Relaxed structures from a DFT study of the reaction Si-O + H2O → Si-OH + H-O of one molecule with one Si-O bond in amorphous ZrSiO4

They can include metastable forms, forms that only their symmetry keeps from distorting, and reference structures, such as a clean host or a free molecule. Many lattices were held, and may come from another functional. Learned potentials proposed many of the starting structures, and made any amorphous part.

A cell of the film after the reaction (2 H, 73 O, 18 Si and 18 Zr atoms), relaxed in r2SCAN+rVV10:
111
Lattice="11.0825 0.2648 -0.0684 0.2659 10.9718 -0.0419 -0.0773 -0.031 11.6373" pbc="T T T"
Zr 11.315 11.026 -0.069
O 0.728 8.164 0.379
O 9.728 4.109 0.733
O 4.614 3.53 0.842
O 1.2 5.134 0.908
Si 6.29 6.307 0.978
O 6.225 7.986 1.077
O 2.238 10.059 1.206
O 9.795 10.767 1.289
O 0.58 1.618 1.383
O 7.699 5.721 1.441
O 4.251 0.487 1.536
O 2.907 7.434 1.477
Zr 3.164 4.691 1.597
Si 1.708 8.529 1.606
Zr 5.754 1.982 1.731
O 7.434 3.086 1.655
Si 8.482 4.313 1.751
O 5.072 5.904 2.014
Si 3.369 10.71 2.268
Si 8.865 11.062 2.549
O 6.961 0.284 2.589
O 2.297 3.205 2.571
Si 1.315 1.958 2.835
O 0.89 8.743 2.948
Zr 4.307 7.402 3.227
O 3.62 9.338 3.181
O 2.236 0.677 3.325
O 9.152 1.42 3.328
O 9.092 4.58 3.255
O 5.138 2.677 3.45
O 2.987 5.76 3.502
O 8.909 9.808 3.647
O 0.545 4.941 3.784
O 9.789 7.169 3.821
Si 10.076 5.586 4.043
O 0.318 2.158 4.089
O 6.108 8.023 4.064
O 5.002 10.953 4.313
Zr 10.732 8.848 4.364
Si 10.102 1.633 4.605
Si 1.753 5.652 4.585
Zr 6.924 10.169 4.553
O 1.128 7.095 5.062
O 10.794 11.11 5.134
Zr 4.844 1.841 5.188
O 3.803 7.688 5.312
Zr 3.636 9.761 5.409
O 6.789 1.06 5.499
O 9.997 5.33 5.658
O 9.355 2.406 5.79
O 5.078 5.453 5.853
O 1.729 9.403 5.869
O 2.306 5.198 6.025
Zr 5.928 7.159 5.995
O 3.043 2.644 6.077
O 5.515 9.32 6.226
O 7.928 9.583 6.212
O 7.593 4.565 6.437
O 8.188 7.067 6.467
O 10.353 8.761 6.473
O 5.55 2.957 6.742
Si 8.812 5.53 6.7
O 3.829 0.402 6.846
Zr 7.609 2.59 6.764
Zr 1.99 7.369 6.973
Si 8.83 8.537 6.964
Zr 3.96 4.39 7.114
Zr 0.295 10.463 7.173
Si 2.808 1.605 7.353
O 1.349 0.95 7.513
O 3.412 8.895 7.923
O 0.584 6.351 7.982
O 5.772 7.446 7.982
O 3.288 6.213 8.092
O 9.31 5.465 8.241
O 9.642 0.493 8.27
Zr 5.366 9.539 8.253
O 1.127 8.953 8.385
O 3.297 2.541 8.589
O 8.413 2.716 8.586
O 8.7 8.564 8.558
Si 10.637 6.004 8.941
O 6.524 11.027 8.89
O 4.908 4.558 9.023
Si 2.439 9.483 9.284
Si 9.16 1.547 9.414
O 3.836 10.504 9.506
Zr 4.679 6.525 9.61
O 0.325 4.747 10.047
O 10.341 7.207 10.065
Si 9.336 8.535 10.056
O 5.541 8.488 10.189
H 3.581 0.082 10.348
O 2.85 8.071 10.288
O 1.584 10.45 10.299
Si 6.524 0.617 10.424
O 10.45 1.873 10.432
Zr 4.047 3.305 10.448
O 10.09 9.876 10.4
O 8.062 1.074 10.519
O 5.48 1.776 10.883
O 3.226 5.495 10.996
O 8.093 8.23 11.038
O 5.892 5.894 11.098
Zr 1.353 6.395 11.132
H 3.209 8.385 11.143
O 2.247 2.994 11.225
Si 6.613 8.793 11.383
O 6.631 10.404 11.512
Zr 0.269 3.216 11.601

A cell of the film after the gas was taken out (72 O, 18 Si and 18 Zr atoms), relaxed in r2SCAN+rVV10:
108
Lattice="11.0825 0.2648 -0.0684 0.2659 10.9718 -0.0419 -0.0773 -0.031 11.6373" pbc="T T T"
Zr 11.335 11 -0.053
O 0.72 8.07 0.386
O 9.733 4.008 0.728
O 4.59 3.449 0.786
O 1.238 5.037 0.867
Si 6.32 6.256 0.969
O 6.284 7.938 1.161
O 2.185 9.993 1.188
O 9.845 10.655 1.312
O 0.601 1.532 1.381
O 7.726 5.644 1.393
O 4.26 0.44 1.454
O 2.89 7.32 1.497
O 7.429 3.013 1.637
Zr 3.175 4.635 1.562
Si 1.715 8.443 1.594
Zr 5.742 1.931 1.663
Si 8.484 4.23 1.732
O 5.111 5.821 2.005
Si 3.377 10.646 2.146
O 2.322 3.115 2.521
O 7.005 0.197 2.568
Si 8.907 11.004 2.552
Si 1.356 1.874 2.82
O 0.931 8.665 2.963
O 3.7 9.284 3.032
O 9.068 4.506 3.241
Zr 4.315 7.319 3.18
O 2.298 0.577 3.301
O 9.197 1.37 3.307
O 5.123 2.553 3.411
O 2.97 5.644 3.468
O 9.793 7.111 3.733
O 8.934 9.766 3.696
O 0.513 4.813 3.77
Si 10.05 5.53 4.007
O 0.38 2.071 4.09
O 6.022 8.113 4.252
O 5.106 10.819 4.305
Zr 10.748 8.76 4.367
Si 1.733 5.533 4.539
Zr 6.95 10.086 4.47
Si 10.137 1.588 4.596
O 1.014 6.942 5.038
O 3.607 7.604 5.092
O 10.818 11.069 5.127
Zr 4.871 1.747 5.169
Zr 3.49 9.761 5.179
O 6.834 0.949 5.511
O 9.937 5.321 5.621
O 5.152 5.377 5.688
O 9.378 2.358 5.771
O 1.621 9.263 5.756
O 3.073 2.765 5.943
O 2.311 5.18 6.012
Zr 5.582 7.201 6.163
O 10.057 8.856 6.443
O 3.549 0.466 6.468
O 7.609 4.439 6.507
O 8.075 6.999 6.459
O 7.34 9.372 6.463
O 4.728 9.09 6.61
O 5.572 2.869 6.721
Si 8.756 5.504 6.676
Zr 7.654 2.487 6.788
Zr 2.007 7.27 6.824
Zr 4.06 4.367 6.998
Si 8.581 8.484 7.007
Zr 0.32 10.447 7.146
Si 2.68 1.686 7.154
O 1.191 1.094 7.322
O 3.694 6.545 7.659
O 0.755 6.299 8.056
O 9.366 5.495 8.181
O 5.988 7.396 8.158
O 1.499 8.966 8.175
O 9.663 0.426 8.265
O 3.263 2.476 8.449
Zr 5.647 9.45 8.386
O 8.483 2.665 8.602
O 8.58 8.57 8.616
O 6.366 0.135 8.921
Si 10.681 5.984 8.919
O 4.724 4.584 8.973
O 3.84 9.944 8.98
Si 9.221 1.493 9.425
Si 2.457 9.295 9.479
Zr 4.623 6.554 9.681
O 10.359 7.213 9.994
O 0.31 4.717 10.051
O 2.781 7.778 10.097
Si 9.332 8.514 10.068
O 5.565 8.467 10.313
Si 6.597 0.627 10.443
O 10.525 1.799 10.421
Zr 3.995 3.193 10.367
O 10.146 9.836 10.365
O 1.654 10.351 10.357
O 8.148 1.044 10.568
O 5.559 1.79 10.872
O 3.243 5.372 10.991
O 2.229 2.847 11.12
O 5.901 5.901 11.08
Zr 1.41 6.384 11.091
O 8.146 8.226 11.127
Si 6.656 8.78 11.474
O 6.692 10.402 11.524
Zr 0.301 3.197 11.602
